Relaxed structures from a DFT study of W at the coincidence interface of Mo(110) with N-terminated TiN(111)

They can include metastable forms and reference structures, such as a clean host or a free molecule. Learned potentials proposed many of the starting structures, and made any amorphous part.

A slab (Mo82N52Ti39W), relaxed in r2SCAN with the first 40 atoms held:
174
Lattice="7.2762 2.5725 0 -1.819 12.8626 0 0 0 32.88" pbc="T T F"
Ti 1.447 0.794 12.41
Ti 2.827 3.326 12.444
Ti 5.783 3.336 12.438
Ti 1.125 11.125 12.406
Ti 4.052 11.103 12.439
Ti 2.544 13.684 12.387
Ti 5.472 13.695 12.376
Ti -0.108 3.313 12.483
Ti 4.223 5.902 12.506
Ti -0.28 8.522 12.495
Ti 5.615 8.504 12.55
Ti 1.272 5.947 12.568
Ti 2.655 8.497 12.605
N 1.364 2.379 13.618
N 4.292 2.438 13.577
N 1.12 12.862 13.637
N 5.439 15.36 13.578
N 2.763 4.922 13.72
N 5.657 4.893 13.733
N -0.326 10.363 13.742
N 4.077 12.933 13.737
N -0.099 4.889 13.768
N 4.308 7.502 13.803
N 2.532 10.395 13.789
N 5.403 10.395 13.829
N 1.118 7.726 13.937
Mo 1.327 3.854 15.044
Mo 4.039 3.883 15.068
Mo 5.771 6.43 15.09
Mo 2.882 6.502 15.072
Mo 1.113 11.383 15.127
Mo 5.624 13.909 15.115
Mo 2.06 1.147 15.241
Mo 6.667 3.719 15.226
Mo -0.511 8.806 15.199
Mo 3.935 11.397 15.161
Mo 2.918 13.994 15.183
Mo 0.17 6.25 15.302
Mo 4.79 8.903 15.285
Mo 2.164 9.014 15.379
N 1.363 2.517 6.519
N 4.303 2.508 6.507
N 5.698 5.094 6.538
N -0.302 10.194 6.533
N 1.09 12.778 6.503
N 4.032 12.771 6.515
N 5.425 15.36 6.5
N -0.176 5.085 6.577
N 2.76 5.092 6.558
N 1.231 7.635 6.587
N 4.165 7.645 6.587
N 2.636 10.193 6.555
N 5.572 10.198 6.574
Ti -0.104 1.63 7.283
Ti 2.834 1.625 7.273
Ti 1.299 4.21 7.331
Ti 4.235 4.208 7.304
Ti -0.384 11.911 7.28
Ti 2.557 11.912 7.297
Ti 5.499 11.915 7.321
Ti 3.953 14.485 7.274
Ti -0.235 6.781 7.384
Ti 2.702 6.784 7.379
Ti 5.639 6.787 7.36
Ti 1.163 9.346 7.35
Ti 4.104 9.35 7.372
N 1.432 0.797 8.807
N 2.82 3.378 8.849
N 5.766 3.375 8.823
N 1.159 11.055 8.845
N 2.554 13.647 8.806
N 5.497 13.635 8.82
N -0.118 3.372 8.877
N 1.287 5.933 8.917
N 4.218 5.938 8.901
N -0.246 8.485 8.899
N 2.691 8.492 8.92
N 5.625 8.498 8.921
N 4.093 11.053 8.874
Ti 1.372 2.464 9.945
Ti 5.439 15.339 9.949
Ti 4.321 2.475 9.951
Ti 5.705 5.049 9.968
Ti 2.761 5.056 10.002
Ti -0.304 10.202 9.984
Ti 2.642 10.196 10.017
Ti 5.59 10.205 10.049
Ti 1.105 12.769 9.954
Ti 4.034 12.773 9.965
Ti -0.167 5.067 10.06
Ti 1.248 7.635 10.095
Ti 4.176 7.643 10.088
N -0.066 1.634 11.196
N 2.874 1.64 11.173
N 4.273 4.204 11.227
N -0.345 11.934 11.176
N 2.589 11.936 11.207
N 5.526 11.936 11.243
N 3.993 14.505 11.169
N 1.329 4.203 11.272
N -0.211 6.778 11.333
N 2.728 6.773 11.337
N 5.67 6.769 11.3
N 1.194 9.359 11.295
N 4.12 9.353 11.33
Mo 2.981 2.506 17.339
Mo 5.728 2.488 17.34
Mo 0.258 2.51 17.376
Mo 2.098 5.072 17.388
Mo 4.807 5.089 17.383
Mo -0.625 12.755 17.373
Mo 2.093 12.762 17.406
Mo 4.814 12.761 17.417
Mo -0.646 5.047 17.468
Mo 1.176 7.622 17.494
Mo 3.908 7.617 17.484
Mo 0.253 10.206 17.453
Mo 2.998 10.227 17.519
Mo 5.718 10.214 17.492
Mo 2.082 1.205 19.626
Mo 1.199 3.77 19.638
Mo 3.922 3.773 19.626
Mo 6.641 3.775 19.619
Mo 2.976 14.069 19.645
Mo 0.273 6.336 19.681
Mo 3.007 6.339 19.664
Mo 5.738 6.335 19.655
Mo -0.661 8.914 19.676
Mo 2.077 8.919 19.694
Mo 4.815 8.91 19.697
Mo -1.581 11.5 19.652
Mo 1.144 11.498 19.66
Mo 3.881 11.5 19.678
Mo 0.257 2.483 21.86
Mo 2.982 2.489 21.876
Mo 5.708 2.479 21.885
Mo 2.091 5.045 21.887
Mo -0.64 5.054 21.89
Mo 4.812 5.054 21.866
Mo 1.179 7.626 21.894
Mo 3.907 7.627 21.897
Mo 0.263 10.215 21.882
Mo 2.992 10.208 21.889
Mo 5.722 10.215 21.902
Mo -0.653 12.786 21.867
Mo 2.084 12.802 21.88
Mo 4.813 12.79 21.886
Mo 2.102 1.192 24.095
Mo 1.189 3.776 24.111
Mo 3.936 3.762 24.128
Mo 6.636 3.79 24.051
Mo 0.267 6.344 24.139
Mo 3.001 6.343 24.14
Mo 5.742 6.345 24.149
Mo -0.66 8.915 24.117
Mo 4.808 8.914 24.144
Mo -1.575 11.525 24.129
W 1.156 11.486 24.066
Mo 3.869 11.51 24.131
Mo 2.988 14.065 24.148
Mo 2.064 8.918 24.154
Mo 0.346 2.432 26.229
Mo 3.059 2.57 26.189
Mo 2.109 5.06 26.236
Mo 4.872 5.051 26.214
Mo 0.164 10.245 26.245
Mo 2.92 10.224 26.208
Mo 5.693 10.195 26.236
Mo 4.747 12.682 26.206
Mo -0.636 5.047 26.262
Mo 1.168 7.638 26.259
Mo 3.905 7.629 26.258
Mo 0.561 12.756 26.401
Mo 5.323 15.38 26.411

A slab (Mo82N52Ti39W), relaxed in r2SCAN with the first 40 atoms held:
174
Lattice="7.2762 2.5725 0 -1.819 12.8626 0 0 0 32.88" pbc="T T F"
Ti 1.447 0.794 12.41
Ti 2.827 3.326 12.444
Ti 5.783 3.336 12.438
Ti 1.125 11.125 12.406
Ti 4.052 11.103 12.439
Ti 2.544 13.684 12.387
Ti 5.472 13.695 12.376
Ti -0.108 3.313 12.483
Ti 4.223 5.902 12.506
Ti -0.28 8.522 12.495
Ti 5.615 8.504 12.55
Ti 1.272 5.947 12.568
Ti 2.655 8.497 12.605
N 1.364 2.379 13.618
N 4.292 2.438 13.577
N 1.12 12.862 13.637
N 5.439 15.36 13.578
N 2.763 4.922 13.72
N 5.657 4.893 13.733
N -0.326 10.363 13.742
N 4.077 12.933 13.737
N -0.099 4.889 13.768
N 4.308 7.502 13.803
N 2.532 10.395 13.789
N 5.403 10.395 13.829
N 1.118 7.726 13.937
Mo 1.327 3.854 15.044
Mo 4.039 3.883 15.068
Mo 5.771 6.43 15.09
Mo 2.882 6.502 15.072
Mo 1.113 11.383 15.127
Mo 5.624 13.909 15.115
Mo 2.06 1.147 15.241
Mo 6.667 3.719 15.226
Mo -0.511 8.806 15.199
Mo 3.935 11.397 15.161
Mo 2.918 13.994 15.183
Mo 0.17 6.25 15.302
Mo 4.79 8.903 15.285
Mo 2.164 9.014 15.379
N 1.363 2.516 6.519
N 4.303 2.508 6.507
N 5.699 5.094 6.538
N -0.302 10.194 6.533
N 1.09 12.778 6.503
N 4.032 12.771 6.515
N 5.425 15.36 6.5
N -0.176 5.085 6.577
N 2.76 5.092 6.558
N 1.231 7.635 6.587
N 4.165 7.645 6.587
N 2.636 10.193 6.555
N 5.572 10.198 6.574
Ti -0.104 1.63 7.283
Ti 2.834 1.625 7.273
Ti 1.299 4.21 7.33
Ti 4.235 4.208 7.303
Ti -0.384 11.911 7.28
Ti 2.557 11.912 7.297
Ti 5.499 11.915 7.321
Ti 3.953 14.485 7.273
Ti -0.235 6.782 7.385
Ti 2.702 6.784 7.378
Ti 5.639 6.787 7.359
Ti 1.163 9.346 7.35
Ti 4.104 9.349 7.372
N 1.432 0.797 8.807
N 2.82 3.378 8.849
N 5.766 3.375 8.822
N 1.159 11.055 8.845
N 2.554 13.647 8.806
N 5.497 13.635 8.82
N -0.118 3.372 8.877
N 1.287 5.934 8.917
N 4.218 5.938 8.901
N -0.246 8.485 8.899
N 2.691 8.492 8.92
N 5.625 8.498 8.921
N 4.093 11.053 8.873
Ti 1.372 2.464 9.945
Ti 5.439 15.339 9.95
Ti 4.321 2.475 9.951
Ti 5.705 5.048 9.968
Ti 2.76 5.056 10.002
Ti -0.303 10.201 9.984
Ti 2.642 10.196 10.017
Ti 5.591 10.205 10.05
Ti 1.105 12.769 9.954
Ti 4.034 12.773 9.964
Ti -0.167 5.066 10.06
Ti 1.249 7.635 10.095
Ti 4.177 7.643 10.088
N -0.066 1.634 11.196
N 2.874 1.64 11.173
N 4.273 4.204 11.227
N -0.345 11.935 11.176
N 2.589 11.936 11.207
N 5.526 11.935 11.243
N 3.993 14.505 11.169
N 1.329 4.203 11.272
N -0.212 6.778 11.333
N 2.729 6.773 11.337
N 5.67 6.769 11.3
N 1.194 9.359 11.294
N 4.12 9.353 11.329
Mo 2.984 2.507 17.338
Mo 5.731 2.49 17.341
Mo 0.262 2.512 17.375
Mo 2.102 5.074 17.388
Mo 4.811 5.091 17.383
Mo -0.622 12.757 17.373
Mo 2.097 12.764 17.406
Mo 4.817 12.763 17.417
Mo -0.642 5.049 17.469
Mo 1.18 7.623 17.494
Mo 3.912 7.619 17.484
Mo 0.256 10.208 17.453
Mo 3.002 10.229 17.518
Mo 5.722 10.216 17.491
Mo 2.088 1.208 19.627
Mo 1.205 3.773 19.638
Mo 3.927 3.776 19.626
Mo 6.647 3.779 19.619
Mo 2.982 14.072 19.646
Mo 0.28 6.339 19.682
Mo 3.013 6.343 19.665
Mo 5.745 6.338 19.656
Mo -0.654 8.918 19.676
Mo 2.084 8.922 19.694
Mo 4.821 8.912 19.696
Mo -1.575 11.503 19.652
Mo 1.15 11.502 19.661
Mo 3.887 11.504 19.678
Mo 0.268 2.487 21.863
Mo 2.99 2.491 21.878
Mo 5.714 2.486 21.881
Mo 2.101 5.049 21.887
Mo -0.629 5.057 21.89
Mo 4.821 5.059 21.866
Mo 1.188 7.633 21.896
Mo 3.917 7.632 21.897
Mo 0.274 10.221 21.881
Mo 3.002 10.212 21.887
Mo 5.73 10.218 21.901
Mo -0.646 12.791 21.864
Mo 2.092 12.808 21.882
Mo 4.822 12.794 21.886
Mo 2.112 1.186 24.108
Mo 1.203 3.781 24.112
Mo 3.946 3.767 24.127
Mo 6.649 3.793 24.05
Mo 0.279 6.349 24.138
Mo 3.015 6.351 24.141
W -0.651 8.924 24.113
Mo 4.821 8.922 24.145
Mo -1.573 11.527 24.113
Mo 1.166 11.488 24.064
Mo 3.874 11.514 24.134
Mo 2.996 14.071 24.147
Mo 5.755 6.35 24.15
Mo 2.079 8.925 24.155
Mo 0.373 2.444 26.233
Mo 3.082 2.586 26.195
Mo 2.125 5.072 26.238
Mo 4.891 5.055 26.212
Mo 2.945 10.221 26.217
Mo 5.706 10.207 26.242
Mo 0.185 10.268 26.239
Mo 4.762 12.696 26.197
Mo -0.621 5.053 26.261
Mo 3.92 7.635 26.26
Mo 1.178 7.652 26.255
Mo 0.62 12.775 26.409
Mo 5.386 15.389 26.405

A slab (Mo82N52Ti39W), relaxed in r2SCAN with the first 40 atoms held:
174
Lattice="7.2762 2.5725 0 -1.819 12.8626 0 0 0 32.88" pbc="T T F"
Ti 1.447 0.794 12.41
Ti 2.827 3.326 12.444
Ti 5.783 3.336 12.438
Ti 1.125 11.125 12.406
Ti 4.052 11.103 12.439
Ti 2.544 13.684 12.387
Ti 5.472 13.695 12.376
Ti -0.108 3.313 12.483
Ti 4.223 5.902 12.506
Ti -0.28 8.522 12.495
Ti 5.615 8.504 12.55
Ti 1.272 5.947 12.568
Ti 2.655 8.497 12.605
N 1.364 2.379 13.618
N 4.292 2.438 13.577
N 1.12 12.862 13.637
N 5.439 15.36 13.578
N 2.763 4.922 13.72
N 5.657 4.893 13.733
N -0.326 10.363 13.742
N 4.077 12.933 13.737
N -0.099 4.889 13.768
N 4.308 7.502 13.803
N 2.532 10.395 13.789
N 5.403 10.395 13.829
N 1.118 7.726 13.937
Mo 1.327 3.854 15.044
Mo 4.039 3.883 15.068
Mo 5.771 6.43 15.09
Mo 2.882 6.502 15.072
Mo 1.113 11.383 15.127
Mo 5.624 13.909 15.115
Mo 2.06 1.147 15.241
Mo 6.667 3.719 15.226
Mo -0.511 8.806 15.199
Mo 3.935 11.397 15.161
Mo 2.918 13.994 15.183
Mo 0.17 6.25 15.302
Mo 4.79 8.903 15.285
Mo 2.164 9.014 15.379
N 1.363 2.516 6.519
N 4.303 2.508 6.507
N 5.698 5.094 6.539
N -0.303 10.194 6.533
N 1.09 12.778 6.503
N 4.032 12.771 6.515
N 5.425 15.36 6.5
N -0.176 5.085 6.577
N 2.76 5.092 6.558
N 1.231 7.635 6.588
N 4.165 7.645 6.587
N 2.636 10.193 6.556
N 5.572 10.198 6.574
Ti -0.105 1.63 7.283
Ti 2.834 1.625 7.273
Ti 1.299 4.21 7.331
Ti 4.235 4.208 7.304
Ti -0.384 11.911 7.28
Ti 2.557 11.912 7.297
Ti 5.499 11.915 7.321
Ti 3.953 14.485 7.274
Ti -0.235 6.782 7.385
Ti 2.702 6.784 7.379
Ti 5.639 6.787 7.36
Ti 1.163 9.346 7.35
Ti 4.104 9.35 7.372
N 1.432 0.797 8.808
N 2.82 3.378 8.849
N 5.766 3.375 8.823
N 1.159 11.055 8.845
N 2.554 13.647 8.806
N 5.497 13.635 8.82
N -0.118 3.372 8.877
N 1.287 5.933 8.917
N 4.218 5.938 8.902
N -0.246 8.485 8.899
N 2.691 8.492 8.92
N 5.625 8.498 8.921
N 4.093 11.053 8.874
Ti 1.372 2.464 9.946
Ti 5.439 15.339 9.95
Ti 4.321 2.475 9.951
Ti 5.705 5.049 9.968
Ti 2.76 5.056 10.002
Ti -0.303 10.201 9.984
Ti 2.642 10.196 10.017
Ti 5.59 10.205 10.049
Ti 1.105 12.769 9.954
Ti 4.034 12.773 9.965
Ti -0.167 5.067 10.06
Ti 1.248 7.635 10.095
Ti 4.176 7.643 10.089
N -0.066 1.634 11.196
N 2.874 1.64 11.173
N 4.273 4.204 11.227
N -0.345 11.935 11.176
N 2.589 11.936 11.207
N 5.526 11.935 11.243
N 3.993 14.505 11.169
N 1.329 4.203 11.272
N -0.211 6.778 11.333
N 2.728 6.773 11.337
N 5.67 6.769 11.3
N 1.194 9.359 11.294
N 4.12 9.353 11.33
Mo 2.981 2.505 17.338
Mo 5.728 2.488 17.34
Mo 0.258 2.51 17.375
Mo 2.098 5.072 17.388
Mo 4.807 5.089 17.383
Mo -0.624 12.754 17.372
Mo 2.094 12.761 17.406
Mo 4.815 12.76 17.416
Mo -0.646 5.046 17.469
Mo 1.176 7.62 17.494
Mo 3.909 7.617 17.484
Mo 0.254 10.205 17.452
Mo 2.999 10.226 17.519
Mo 5.718 10.213 17.491
Mo 2.081 1.203 19.625
Mo 1.198 3.768 19.638
Mo 3.92 3.772 19.626
Mo 6.64 3.774 19.619
Mo -1.581 11.497 19.65
Mo 2.976 14.067 19.644
Mo 0.273 6.334 19.683
Mo 3.007 6.337 19.666
Mo 5.738 6.333 19.657
Mo -0.659 8.911 19.677
Mo 2.079 8.915 19.694
Mo 4.816 8.906 19.698
Mo 1.144 11.494 19.66
Mo 3.882 11.497 19.678
Mo 0.258 2.48 21.863
Mo 2.982 2.486 21.872
Mo 5.708 2.479 21.88
Mo -0.638 5.05 21.895
Mo 2.091 5.043 21.889
Mo 4.812 5.051 21.867
Mo 1.179 7.623 21.898
Mo 3.908 7.623 21.901
Mo 0.264 10.21 21.879
Mo 2.993 10.201 21.887
Mo 5.721 10.211 21.905
Mo -0.657 12.781 21.859
Mo 2.084 12.8 21.875
Mo 4.813 12.785 21.884
Mo 1.159 11.474 24.048
Mo 2.099 1.178 24.092
Mo 1.196 3.769 24.119
Mo 3.94 3.76 24.122
Mo 6.639 3.783 24.052
Mo 0.268 6.34 24.143
Mo 3.003 6.342 24.145
Mo -0.667 8.911 24.118
Mo -1.583 11.514 24.114
Mo 3.861 11.507 24.134
Mo 2.988 14.064 24.141
Mo 5.747 6.34 24.154
Mo 2.062 8.915 24.159
Mo 4.805 8.912 24.15
Mo 0.372 2.424 26.232
Mo 3.108 2.553 26.193
Mo 4.879 5.041 26.212
Mo 2.113 5.062 26.235
Mo 2.917 10.228 26.219
Mo 5.694 10.204 26.234
Mo 0.167 10.254 26.242
Mo 4.712 12.691 26.2
Mo -0.632 5.039 26.261
Mo 1.171 7.636 26.263
Mo 3.908 7.629 26.26
W 0.668 12.759 26.36
Mo 5.383 15.361 26.396

A slab (Mo82N52Ti39W), relaxed in r2SCAN with the first 40 atoms held:
174
Lattice="7.2762 2.5725 0 -1.819 12.8626 0 0 0 32.88" pbc="T T F"
Ti 1.447 0.794 12.41
Ti 2.827 3.326 12.444
Ti 5.783 3.336 12.438
Ti 1.125 11.125 12.406
Ti 4.052 11.103 12.439
Ti 2.544 13.684 12.387
Ti 5.472 13.695 12.376
Ti -0.108 3.313 12.483
Ti 4.223 5.902 12.506
Ti -0.28 8.522 12.495
Ti 5.615 8.504 12.55
Ti 1.272 5.947 12.568
Ti 2.655 8.497 12.605
N 1.364 2.379 13.618
N 4.292 2.438 13.577
N 1.12 12.862 13.637
N 5.439 15.36 13.578
N 2.763 4.922 13.72
N 5.657 4.893 13.733
N -0.326 10.363 13.742
N 4.077 12.933 13.737
N -0.099 4.889 13.768
N 4.308 7.502 13.803
N 2.532 10.395 13.789
N 5.403 10.395 13.829
N 1.118 7.726 13.937
Mo 1.327 3.854 15.044
Mo 4.039 3.883 15.068
Mo 5.771 6.43 15.09
Mo 2.882 6.502 15.072
Mo 1.113 11.383 15.127
Mo 5.624 13.909 15.115
Mo 2.06 1.147 15.241
Mo 6.667 3.719 15.226
Mo -0.511 8.806 15.199
Mo 3.935 11.397 15.161
Mo 2.918 13.994 15.183
Mo 0.17 6.25 15.302
Mo 4.79 8.903 15.285
Mo 2.164 9.014 15.379
N 1.363 2.516 6.519
N 4.303 2.508 6.506
N 5.698 5.094 6.538
N -0.303 10.194 6.532
N 1.09 12.778 6.503
N 4.032 12.771 6.514
N 5.425 15.36 6.5
N -0.176 5.085 6.577
N 2.76 5.092 6.558
N 1.231 7.635 6.587
N 4.165 7.645 6.587
N 2.635 10.193 6.555
N 5.572 10.198 6.574
Ti -0.105 1.63 7.282
Ti 2.834 1.625 7.273
Ti 1.299 4.21 7.33
Ti 4.235 4.208 7.303
Ti 1.163 9.346 7.35
Ti -0.384 11.911 7.28
Ti 2.557 11.912 7.297
Ti 5.498 11.915 7.321
Ti 3.952 14.485 7.273
Ti -0.235 6.782 7.384
Ti 2.702 6.784 7.378
Ti 5.639 6.787 7.359
Ti 4.104 9.35 7.372
N 1.432 0.797 8.807
N 2.82 3.378 8.849
N 5.766 3.375 8.822
N 1.159 11.055 8.845
N 2.554 13.647 8.806
N 5.497 13.635 8.82
N -0.118 3.372 8.877
N 1.287 5.934 8.917
N 4.218 5.938 8.901
N -0.246 8.485 8.899
N 2.691 8.492 8.92
N 5.625 8.498 8.921
N 4.093 11.053 8.873
Ti 1.372 2.464 9.945
Ti 5.439 15.339 9.949
Ti 4.321 2.475 9.951
Ti 5.705 5.049 9.968
Ti 2.76 5.056 10.002
Ti -0.304 10.202 9.984
Ti 2.642 10.196 10.017
Ti 5.59 10.205 10.049
Ti 1.105 12.769 9.954
Ti 4.033 12.773 9.965
Ti -0.167 5.067 10.06
Ti 1.248 7.635 10.095
Ti 4.176 7.643 10.088
N -0.066 1.634 11.196
N 2.874 1.64 11.173
N 4.273 4.204 11.227
N -0.345 11.935 11.176
N 2.589 11.936 11.207
N 5.526 11.935 11.243
N 3.993 14.505 11.169
N 1.329 4.203 11.272
N -0.212 6.778 11.333
N 2.728 6.773 11.337
N 5.67 6.769 11.3
N 1.194 9.359 11.294
N 4.12 9.353 11.33
Mo 2.981 2.507 17.338
Mo 5.728 2.49 17.34
Mo 0.258 2.512 17.375
Mo 2.099 5.074 17.388
Mo 4.807 5.091 17.383
Mo -0.625 12.757 17.373
Mo 2.093 12.764 17.406
Mo 4.814 12.763 17.417
Mo -0.646 5.048 17.468
Mo 1.176 7.623 17.493
Mo 3.908 7.619 17.484
Mo 0.253 10.208 17.452
Mo 2.998 10.229 17.518
Mo 5.718 10.216 17.491
Mo 2.082 1.208 19.627
Mo 1.199 3.772 19.638
Mo 3.921 3.776 19.626
Mo 6.64 3.778 19.619
Mo 2.975 14.072 19.645
Mo 0.273 6.338 19.682
Mo 3.007 6.341 19.664
Mo 5.739 6.337 19.656
Mo -0.661 8.917 19.677
Mo 2.078 8.921 19.693
Mo 4.815 8.912 19.696
Mo -1.581 11.503 19.651
Mo 1.144 11.5 19.661
Mo 3.881 11.504 19.679
Mo 0.259 2.486 21.864
Mo 2.981 2.49 21.878
Mo 5.707 2.485 21.884
Mo 2.09 5.048 21.888
Mo -0.639 5.057 21.891
Mo 4.812 5.057 21.867
Mo 1.18 7.63 21.893
Mo 3.907 7.63 21.898
Mo 0.264 10.22 21.877
Mo 2.993 10.21 21.887
Mo 5.72 10.218 21.901
Mo -0.655 12.789 21.864
Mo 2.084 12.808 21.882
Mo 4.812 12.793 21.884
Mo 2.104 1.189 24.105
Mo 1.192 3.78 24.112
Mo 3.938 3.767 24.124
Mo 6.643 3.791 24.057
Mo 0.265 6.348 24.139
Mo 3.001 6.349 24.142
Mo -0.665 8.917 24.106
Mo 4.804 8.919 24.145
Mo -1.584 11.526 24.12
Mo 1.158 11.486 24.056
Mo 3.862 11.513 24.137
Mo 2.99 14.074 24.146
Mo 5.744 6.348 24.15
Mo 2.063 8.922 24.154
Mo 0.361 2.436 26.231
Mo 3.073 2.585 26.186
Mo 2.111 5.071 26.233
Mo 4.885 5.053 26.209
W 0.171 10.245 26.22
Mo 2.913 10.215 26.224
Mo 5.694 10.215 26.242
Mo 4.752 12.672 26.215
Mo -0.635 5.051 26.259
Mo 3.911 7.638 26.256
Mo 1.164 7.654 26.262
Mo 0.643 12.764 26.408
Mo 5.421 15.361 26.414

A slab (Mo82N52Ti39W), relaxed in r2SCAN with the first 40 atoms held:
174
Lattice="7.2762 2.5725 0 -1.819 12.8626 0 0 0 32.88" pbc="T T F"
Ti 1.447 0.794 12.41
Ti 2.827 3.326 12.444
Ti 5.783 3.336 12.438
Ti 1.125 11.125 12.406
Ti 4.052 11.103 12.439
Ti 2.544 13.684 12.387
Ti 5.472 13.695 12.376
Ti -0.108 3.313 12.483
Ti 4.223 5.902 12.506
Ti -0.28 8.522 12.495
Ti 5.615 8.504 12.55
Ti 1.272 5.947 12.568
Ti 2.655 8.497 12.605
N 1.364 2.379 13.618
N 4.292 2.438 13.577
N 1.12 12.862 13.637
N 5.439 15.36 13.578
N 2.763 4.922 13.72
N 5.657 4.893 13.733
N -0.326 10.363 13.742
N 4.077 12.933 13.737
N -0.099 4.889 13.768
N 4.308 7.502 13.803
N 2.532 10.395 13.789
N 5.403 10.395 13.829
N 1.118 7.726 13.937
Mo 1.327 3.854 15.044
Mo 4.039 3.883 15.068
Mo 5.771 6.43 15.09
Mo 2.882 6.502 15.072
Mo 1.113 11.383 15.127
Mo 5.624 13.909 15.115
Mo 2.06 1.147 15.241
Mo 6.667 3.719 15.226
Mo -0.511 8.806 15.199
Mo 3.935 11.397 15.161
Mo 2.918 13.994 15.183
Mo 0.17 6.25 15.302
Mo 4.79 8.903 15.285
Mo 2.164 9.014 15.379
N 1.363 2.516 6.519
N 4.303 2.508 6.507
N 5.698 5.094 6.538
N -0.303 10.194 6.533
N 1.09 12.778 6.503
N 4.032 12.771 6.515
N 5.425 15.36 6.5
N -0.176 5.085 6.577
N 2.76 5.092 6.558
N 1.231 7.635 6.587
N 4.165 7.645 6.587
N 2.636 10.193 6.555
N 5.572 10.198 6.574
Ti -0.105 1.63 7.283
Ti 2.834 1.625 7.273
Ti 1.299 4.21 7.331
Ti 4.235 4.208 7.304
Ti -0.384 11.911 7.28
Ti 2.557 11.912 7.297
Ti 5.499 11.915 7.321
Ti 3.953 14.485 7.274
Ti -0.235 6.782 7.384
Ti 2.702 6.784 7.379
Ti 5.639 6.787 7.36
Ti 1.163 9.346 7.35
Ti 4.104 9.35 7.372
N 1.432 0.797 8.807
N 2.82 3.378 8.849
N 5.766 3.375 8.823
N 1.159 11.055 8.845
N 2.554 13.647 8.806
N 5.497 13.635 8.82
N -0.118 3.372 8.877
N 1.287 5.933 8.917
N 4.218 5.938 8.901
N -0.246 8.485 8.899
N 2.691 8.492 8.92
N 5.625 8.498 8.921
N 4.093 11.053 8.873
Ti 1.372 2.464 9.945
Ti 5.439 15.339 9.95
Ti 4.321 2.475 9.951
Ti 5.705 5.049 9.968
Ti 2.76 5.056 10.002
Ti -0.304 10.201 9.984
Ti 2.642 10.196 10.017
Ti 5.59 10.205 10.049
Ti 1.105 12.769 9.954
Ti 4.034 12.773 9.965
Ti -0.167 5.067 10.06
Ti 1.248 7.635 10.094
Ti 4.176 7.643 10.088
N -0.066 1.634 11.196
N 2.874 1.64 11.173
N 4.273 4.204 11.227
N -0.345 11.934 11.176
N 2.589 11.936 11.207
N 5.526 11.935 11.243
N 3.993 14.505 11.169
N 1.329 4.203 11.272
N -0.211 6.778 11.333
N 2.728 6.773 11.337
N 5.67 6.769 11.3
N 1.194 9.359 11.294
N 4.12 9.353 11.33
Mo 2.981 2.506 17.338
Mo 5.728 2.488 17.34
Mo 0.259 2.511 17.375
Mo 2.099 5.073 17.388
Mo 4.807 5.09 17.383
Mo -0.624 12.755 17.373
Mo 2.093 12.762 17.406
Mo 4.814 12.762 17.417
Mo -0.646 5.047 17.468
Mo 1.176 7.622 17.493
Mo 3.909 7.618 17.484
Mo 0.253 10.207 17.452
Mo 2.999 10.229 17.518
Mo 5.719 10.215 17.491
Mo 2.082 1.204 19.627
Mo 1.2 3.769 19.637
Mo 3.922 3.772 19.625
Mo 6.641 3.775 19.619
Mo 2.976 14.069 19.646
Mo 0.274 6.336 19.681
Mo 3.008 6.339 19.664
Mo 5.739 6.334 19.656
Mo -0.661 8.915 19.677
Mo 2.077 8.92 19.693
Mo 4.815 8.911 19.696
Mo -1.581 11.5 19.652
Mo 1.144 11.498 19.662
Mo 3.881 11.501 19.678
Mo 0.26 2.481 21.862
Mo 2.982 2.487 21.878
Mo 5.708 2.482 21.883
Mo 2.093 5.044 21.885
Mo -0.638 5.053 21.884
Mo 4.812 5.053 21.865
Mo 1.181 7.628 21.894
Mo 3.907 7.627 21.896
Mo 0.266 10.216 21.882
Mo 2.993 10.207 21.889
Mo 5.721 10.215 21.901
Mo -0.654 12.785 21.866
Mo 2.083 12.803 21.882
Mo 4.813 12.789 21.887
Mo 2.101 1.181 24.109
Mo 1.193 3.775 24.11
Mo 3.935 3.76 24.128
Mo 6.639 3.788 24.054
Mo 0.269 6.345 24.13
Mo 3.003 6.345 24.14
Mo 5.743 6.344 24.139
Mo -0.663 8.914 24.116
Mo 4.807 8.914 24.142
Mo -1.58 11.52 24.117
Mo 1.158 11.481 24.061
Mo 3.864 11.508 24.135
Mo 2.989 14.066 24.149
Mo 2.066 8.918 24.157
Mo 0.358 2.449 26.236
Mo 3.075 2.58 26.189
W -0.633 5.046 26.245
Mo 2.108 5.062 26.242
Mo 4.884 5.065 26.216
Mo 2.927 10.208 26.214
Mo 5.694 10.19 26.24
Mo 0.165 10.254 26.234
Mo 4.742 12.695 26.196
Mo 1.157 7.63 26.261
Mo 3.912 7.631 26.266
Mo 0.607 12.755 26.401
Mo 5.373 15.375 26.403
